Relaxed structures from a DFT study of SiBr4 adsorbed on Si-terminated hexagonal MoSi2(10-11)

They can include metastable forms and reference structures, such as a clean host or a free molecule. Learned potentials proposed many of the starting structures, and made any amorphous part.

A slab (Br4Mo18Si43), relaxed in rev-vdW-DF2 with the first 27 atoms held:
65
Lattice="10.3614 0 0 -1.1248 10.3002 0 0 0 25" pbc="T T F"
Si 4.466 0.665 6
Si 9.451 2.389 6.018
Si 7.545 4.098 6
Si 2.169 5.822 6.018
Si 0.262 7.532 6
Si 5.248 9.255 6.018
Si 1.502 1.751 6.596
Si 4.58 5.184 6.596
Si 7.659 8.617 6.596
Si 7.383 1.099 7.139
Mo 5.476 2.832 7.148
Si 0.1 4.532 7.139
Mo 8.555 6.265 7.148
Si 3.179 7.965 7.139
Mo 1.273 9.699 7.148
Mo 9.818 0.487 7.717
Mo 2.536 3.92 7.717
Mo 5.614 7.354 7.717
Si 3.408 1.566 8.296
Mo 8.417 3.292 8.287
Si 6.487 4.999 8.296
Mo 1.134 6.726 8.287
Si -0.796 8.433 8.296
Mo 4.213 10.159 8.287
Si 0.491 2.657 8.839
Si 3.57 6.09 8.839
Si 6.649 9.524 8.839
Si 1.392 0.372 9.374
Si 6.365 2.105 9.43
Si 4.47 3.806 9.373
Si 9.444 5.539 9.43
Si 7.549 7.24 9.374
Si 2.161 8.971 9.431
Si 8.771 1.478 10.08
Si 1.487 4.914 10.085
Si 4.565 8.349 10.085
Mo 2.341 2.558 10.479
Mo 5.421 5.994 10.478
Mo 8.502 9.424 10.477
Si 4.275 0.84 10.591
Si 7.353 4.276 10.588
Si 0.072 7.706 10.592
Mo 6.706 0.192 11.177
Mo 9.782 3.624 11.175
Mo 2.5 7.057 11.181
Mo 5.261 3.054 11.611
Mo 8.339 6.487 11.616
Mo 1.056 9.921 11.616
Si 0.316 1.281 11.835
Si 3.397 4.712 11.836
Si 6.476 8.148 11.836
Si 7.66 2.406 12.222
Si 0.377 5.836 12.232
Si 3.456 9.271 12.231
Si 8.778 0.02 12.826
Si 3.232 1.739 12.826
Si 1.491 3.45 12.832
Si 6.305 5.167 12.825
Si 4.574 6.885 12.832
Si 9.383 8.606 12.826
Br 5.923 0.253 15.587
Br 8.339 2.942 15.614
Br 4.845 3.65 16.199
Si 6.461 2.183 16.53
Br 6.786 1.889 18.695

A slab (Br4Mo18Si43), relaxed in rev-vdW-DF2 with the first 27 atoms held:
65
Lattice="10.3614 0 0 -1.1248 10.3002 0 0 0 25" pbc="T T F"
Si 4.466 0.665 6
Si 9.451 2.389 6.018
Si 7.545 4.098 6
Si 2.169 5.822 6.018
Si 0.262 7.532 6
Si 5.248 9.255 6.018
Si 1.502 1.751 6.596
Si 4.58 5.184 6.596
Si 7.659 8.617 6.596
Si 7.383 1.099 7.139
Mo 5.476 2.832 7.148
Si 0.1 4.532 7.139
Mo 8.555 6.265 7.148
Si 3.179 7.965 7.139
Mo 1.273 9.699 7.148
Mo 9.818 0.487 7.717
Mo 2.536 3.92 7.717
Mo 5.614 7.354 7.717
Si 3.408 1.566 8.296
Mo 8.417 3.292 8.287
Si 6.487 4.999 8.296
Mo 1.134 6.726 8.287
Si -0.796 8.433 8.296
Mo 4.213 10.159 8.287
Si 0.491 2.657 8.839
Si 3.57 6.09 8.839
Si 6.649 9.524 8.839
Si 1.392 0.373 9.374
Si 6.364 2.105 9.43
Si 4.47 3.806 9.373
Si 9.443 5.538 9.431
Si 7.549 7.239 9.373
Si 2.16 8.972 9.431
Si 8.768 1.48 10.084
Si 1.485 4.915 10.086
Si 4.563 8.348 10.086
Mo 2.344 2.559 10.478
Mo 5.42 5.992 10.476
Mo 8.501 9.423 10.475
Si 4.273 0.841 10.591
Si 7.354 4.274 10.59
Si 0.071 7.707 10.593
Mo 6.703 0.192 11.179
Mo 9.784 3.623 11.179
Mo 2.499 7.06 11.182
Mo 5.261 3.055 11.614
Mo 8.337 6.488 11.615
Mo 1.054 9.923 11.618
Si 0.316 1.281 11.832
Si 3.398 4.715 11.83
Si 6.474 8.147 11.832
Si 7.663 2.405 12.234
Si 0.376 5.839 12.235
Si 3.456 9.276 12.236
Si 8.766 0.018 12.82
Si 3.228 1.743 12.828
Si 1.493 3.457 12.827
Si 6.303 5.171 12.822
Si 4.574 6.887 12.829
Si 9.378 8.61 12.829
Br 8.906 4.659 15.633
Br 6.902 1.677 15.861
Br 0.144 1.452 16.063
Si 8.741 2.673 16.598
Br 8.622 2.903 18.791

A slab (Br4Mo18Si43), relaxed in rev-vdW-DF2 with the first 27 atoms held:
65
Lattice="10.3614 0 0 -1.1248 10.3002 0 0 0 25" pbc="T T F"
Si 4.466 0.665 6
Si 9.451 2.389 6.018
Si 7.545 4.098 6
Si 2.169 5.822 6.018
Si 0.262 7.532 6
Si 5.248 9.255 6.018
Si 1.502 1.751 6.596
Si 4.58 5.184 6.596
Si 7.659 8.617 6.596
Si 7.383 1.099 7.139
Mo 5.476 2.832 7.148
Si 0.1 4.532 7.139
Mo 8.555 6.265 7.148
Si 3.179 7.965 7.139
Mo 1.273 9.699 7.148
Mo 9.818 0.487 7.717
Mo 2.536 3.92 7.717
Mo 5.614 7.354 7.717
Si 3.408 1.566 8.296
Mo 8.417 3.292 8.287
Si 6.487 4.999 8.296
Mo 1.134 6.726 8.287
Si -0.796 8.433 8.296
Mo 4.213 10.159 8.287
Si 0.491 2.657 8.839
Si 3.57 6.09 8.839
Si 6.649 9.524 8.839
Si 1.391 0.373 9.373
Si 6.364 2.105 9.431
Si 4.471 3.807 9.374
Si 9.443 5.539 9.43
Si 7.549 7.24 9.373
Si 2.16 8.972 9.431
Si 8.767 1.482 10.086
Si 1.486 4.913 10.084
Si 4.564 8.349 10.086
Mo 2.343 2.556 10.475
Mo 5.423 5.992 10.478
Mo 8.499 9.426 10.476
Si 4.274 0.841 10.593
Si 7.352 4.274 10.591
Si 0.072 7.708 10.59
Mo 6.703 0.193 11.181
Mo 9.782 3.626 11.179
Mo 2.501 7.056 11.179
Mo 5.258 3.056 11.618
Mo 8.34 6.489 11.614
Mo 1.054 9.921 11.615
Si 0.316 1.28 11.832
Si 3.394 4.714 11.832
Si 6.478 8.149 11.83
Si 7.659 2.409 12.235
Si 0.38 5.839 12.234
Si 3.455 9.272 12.235
Si 8.777 0.02 12.83
Si 3.22 1.743 12.829
Si 1.484 3.451 12.82
Si 6.307 5.176 12.828
Si 4.573 6.891 12.827
Si 9.382 8.604 12.822
Br 1.633 8.103 15.63
Br -0.37 5.12 15.858
Br 3.233 4.897 16.062
Si 1.469 6.117 16.596
Br 1.348 6.349 18.789
